Relaxed structures: Pnma Ca2Si(100) on I4/mmm Ba2SnO4(001)

2 cells of Ca2Si(100) on 5 of Ba2SnO4(001), with [010] along [2-10]; the film is strained by +3.0% and −3.7% in the plane and +0.2% along its normal. The learned potential PET-MAD placed the film on the substrate, for up to three pairs of terminations. DFT then relaxed up to 6 Å on each side of the interface, with the rest of the substrate held and the rest of the film rigid, and the same atoms of each slab alone.

The interface (30 Ba, 48 Ca, 60 O, 24 Si and 15 Sn atoms), relaxed in r2SCAN+rVV10:
177
Lattice="4.1438 8.2876 0 -8.2876 4.1438 0 0 0 56" pbc="T T F"
O -0.004 0.004 7.345
O -4.148 4.147 7.345
O -0.004 4.147 7.345
O -4.148 8.291 7.345
O -0.004 8.291 7.345
Ba -2.071 2.072 7.442
Ba -6.215 6.216 7.442
Ba -2.071 6.216 7.442
Ba 2.072 6.216 7.442
Ba -2.071 10.36 7.442
Sn -0.004 0.001 9.384
O -4.146 2.074 9.387
O -0.002 2.074 9.387
O -6.219 4.144 9.386
Sn -4.148 4.145 9.384
O -2.075 4.144 9.386
Sn -0.004 4.145 9.384
O 2.069 4.144 9.386
O -4.146 6.217 9.387
O -0.002 6.217 9.387
Sn -4.148 8.289 9.384
O -2.075 8.288 9.386
Sn -0.004 8.289 9.384
O 2.069 8.288 9.386
O -4.146 10.361 9.387
Ba -2.076 2.071 11.329
Ba -6.22 6.215 11.329
Ba -2.076 6.215 11.329
Ba 2.068 6.215 11.329
Ba -2.076 10.359 11.329
O -0.001 0.005 11.453
O -4.145 4.149 11.453
O -0.001 4.149 11.453
O -4.145 8.292 11.453
O -0.001 8.292 11.453
O -2.072 2.072 13.949
O -6.216 6.216 13.949
O -2.072 6.216 13.949
O 2.072 6.216 13.949
O -2.072 10.359 13.949
Ba 0 0 14.074
Ba -4.144 4.144 14.074
Ba 0 4.144 14.074
Ba -4.144 8.288 14.074
Ba 0 8.288 14.074
O -4.144 2.072 16.02
Sn -2.072 2.072 16.02
O 0 2.072 16.02
O -6.216 4.144 16.02
O -2.072 4.144 16.02
O 2.072 4.144 16.02
Sn -6.216 6.216 16.02
O -4.144 6.216 16.02
Sn -2.072 6.216 16.02
O 0 6.216 16.02
Sn 2.072 6.216 16.02
O -2.072 8.288 16.02
O 2.072 8.288 16.02
O -4.144 10.359 16.02
Sn -2.072 10.359 16.02
Ba 0 0 17.966
Ba -4.144 4.144 17.966
Ba 0 4.144 17.966
Ba -4.144 8.288 17.966
Ba 0 8.288 17.966
O -2.072 2.072 18.091
O -6.216 6.216 18.091
O -2.072 6.216 18.091
O 2.072 6.216 18.091
O -2.072 10.359 18.091
O -4.17 4.154 20.606
O 0.012 4.185 20.565
O -4.122 8.296 20.617
O 0.012 8.317 20.602
O -4.156 12.373 20.599
Ba -2.099 2.077 20.707
Ba -6.192 6.21 20.709
Ba -2.08 6.231 20.722
Ba 2.09 6.228 20.733
Ba -2.077 10.365 20.714
O 0.003 2.077 22.549
O -2.087 4.157 22.638
Sn 0.016 4.152 22.602
Sn -0.018 0.021 22.659
O -4.151 2.086 22.681
O -6.224 4.144 22.682
Sn -4.157 4.149 22.683
O -4.146 6.208 22.696
O 0.006 6.235 22.663
O -6.185 8.314 22.657
Sn -4.124 8.278 22.689
O -2.072 8.302 22.668
Sn -0.002 8.302 22.665
O 2.066 8.292 22.716
O -4.163 10.369 22.756
Ba -2.025 2.143 24.574
O 0.02 4.12 24.613
Ba -6.225 6.331 24.583
Ba -2.205 10.408 24.557
O 0.033 0.133 24.723
Ba -1.926 6.074 24.652
O -0.057 8.292 24.715
O -4.148 4.106 24.789
Ba 2.011 6.144 24.755
O -4.106 8.241 24.775
Ca -0.321 8.643 26.847
Ca 0.117 0.485 26.933
Ca -4.279 3.996 27.047
Ca -3.865 7.925 27.06
Si -2.392 1.843 28.099
Si -5.871 6.211 28.183
Si -3.486 10.467 28.244
Si -1.118 6.402 28.318
Ca -0.1 3.666 28.566
Ca 1.956 7.263 28.97
Ca -3.437 5.278 30.033
Ca -1.428 9.24 30
Ca -7.314 4.517 30.309
Ca -5.229 8.486 30.361
Ca -2.291 1.948 31.161
Ca -0.299 6.085 31.312
Si 0.274 3.26 31.96
Si 2.305 7.376 32.014
Si -4.951 3.271 32.108
Si -2.879 7.415 32.108
Ca -5.433 6.098 32.819
Ca -3.361 10.242 32.819
Ca -2.168 4.47 33.837
Ca -0.097 8.613 33.837
Ca -0.252 0.919 34.144
Ca 1.82 5.062 34.144
Ca -5.273 3.433 35.16
Ca -3.201 7.577 35.16
Si -2.645 2.112 35.909
Si -5.751 6.252 35.871
Si -0.573 6.255 35.909
Si -3.679 10.396 35.871
Ca -0.092 3.433 36.618
Ca 1.98 7.577 36.618
Ca -3.359 5.062 37.636
Ca -1.287 9.206 37.636
Ca -7.348 4.468 37.944
Ca -5.276 8.612 37.944
Ca -2.324 1.954 38.96
Ca -0.252 6.098 38.96
Si -4.951 3.271 39.71
Si 0.226 3.274 39.675
Si -2.879 7.415 39.71
Si 2.298 7.418 39.675
Ca -5.433 6.098 40.421
Ca -3.361 10.242 40.421
Ca -2.168 4.47 41.439
Ca -0.097 8.613 41.439
Ca -0.252 0.919 41.746
Ca 1.82 5.062 41.746
Ca -5.273 3.433 42.762
Ca -3.201 7.577 42.762
Si -2.645 2.112 43.511
Si -5.751 6.252 43.473
Si -0.573 6.255 43.511
Si -3.679 10.396 43.473
Ca -0.079 3.419 44.182
Ca 1.992 7.563 44.182
Ca -3.34 5.054 45.248
Ca -1.268 9.198 45.248
Ca -7.337 4.457 45.621
Ca -5.265 8.601 45.621
Ca -2.165 1.87 46.487
Ca -0.093 6.014 46.487
Si 0.293 3.229 47.172
Si 2.365 7.373 47.172
Si -4.817 3.196 47.547
Si -2.745 7.339 47.547
Ca -5.527 6.139 48.227
Ca -3.455 10.283 48.227
Ca -2.236 4.49 48.684
Ca -0.164 8.634 48.684

The strained slab of Pnma Ca2Si(100) alone (48 Ca and 24 Si atoms), relaxed in r2SCAN+rVV10:
72
Lattice="4.1438 8.2876 0 -8.2876 4.1438 0 0 0 35.84" pbc="T T F"
Ca -0.192 0.91 7.002
Ca 1.88 5.053 7.002
Ca -5.183 3.405 7.433
Ca -3.111 7.549 7.433
Si -5.901 6.353 8.15
Si -3.829 10.497 8.149
Si -2.73 2.18 8.551
Si -0.659 6.323 8.551
Ca -0.267 3.538 9.191
Ca 1.804 7.681 9.189
Ca -3.392 5.101 10.049
Ca -1.32 9.244 10.049
Ca -7.374 4.5 10.46
Ca -5.302 8.646 10.461
Ca -2.362 1.995 11.512
Ca -0.29 6.14 11.512
Si -4.977 3.305 12.225
Si 0.244 3.282 12.211
Si -2.906 7.449 12.225
Si 2.317 7.425 12.21
Ca -5.459 6.133 12.937
Ca -3.388 10.276 12.937
Ca -2.195 4.504 13.954
Ca -0.123 8.648 13.954
Ca -0.279 0.953 14.261
Ca 1.793 5.097 14.261
Ca -5.299 3.468 15.277
Ca -3.227 7.611 15.277
Si -2.671 2.146 16.026
Si -5.777 6.286 15.989
Si -0.599 6.29 16.026
Si -3.706 10.43 15.989
Ca -0.118 3.467 16.736
Ca 1.954 7.611 16.736
Ca -3.385 5.097 17.754
Ca -1.313 9.241 17.754
Ca -7.374 4.502 18.062
Ca -5.303 8.646 18.062
Ca -2.35 1.989 19.077
Ca -0.278 6.133 19.077
Si -4.977 3.305 19.827
Si 0.2 3.309 19.793
Si -2.906 7.449 19.827
Si 2.272 7.452 19.793
Ca -5.459 6.133 20.539
Ca -3.388 10.276 20.539
Ca -2.195 4.504 21.556
Ca -0.123 8.648 21.556
Ca -0.279 0.953 21.863
Ca 1.793 5.097 21.863
Ca -5.299 3.468 22.88
Ca -3.227 7.611 22.88
Si -2.671 2.146 23.628
Si -5.777 6.286 23.591
Si -0.599 6.29 23.628
Si -3.706 10.43 23.591
Ca -0.106 3.454 24.3
Ca 1.966 7.597 24.3
Ca -3.367 5.088 25.365
Ca -1.295 9.232 25.365
Ca -7.363 4.492 25.739
Ca -5.291 8.636 25.739
Ca -2.191 1.905 26.604
Ca -0.119 6.048 26.604
Si 0.267 3.264 27.289
Si 2.339 7.408 27.289
Si -4.843 3.23 27.665
Si -2.771 7.374 27.665
Ca -5.554 6.173 28.345
Ca -3.482 10.317 28.345
Ca -2.262 4.525 28.802
Ca -0.19 8.669 28.802
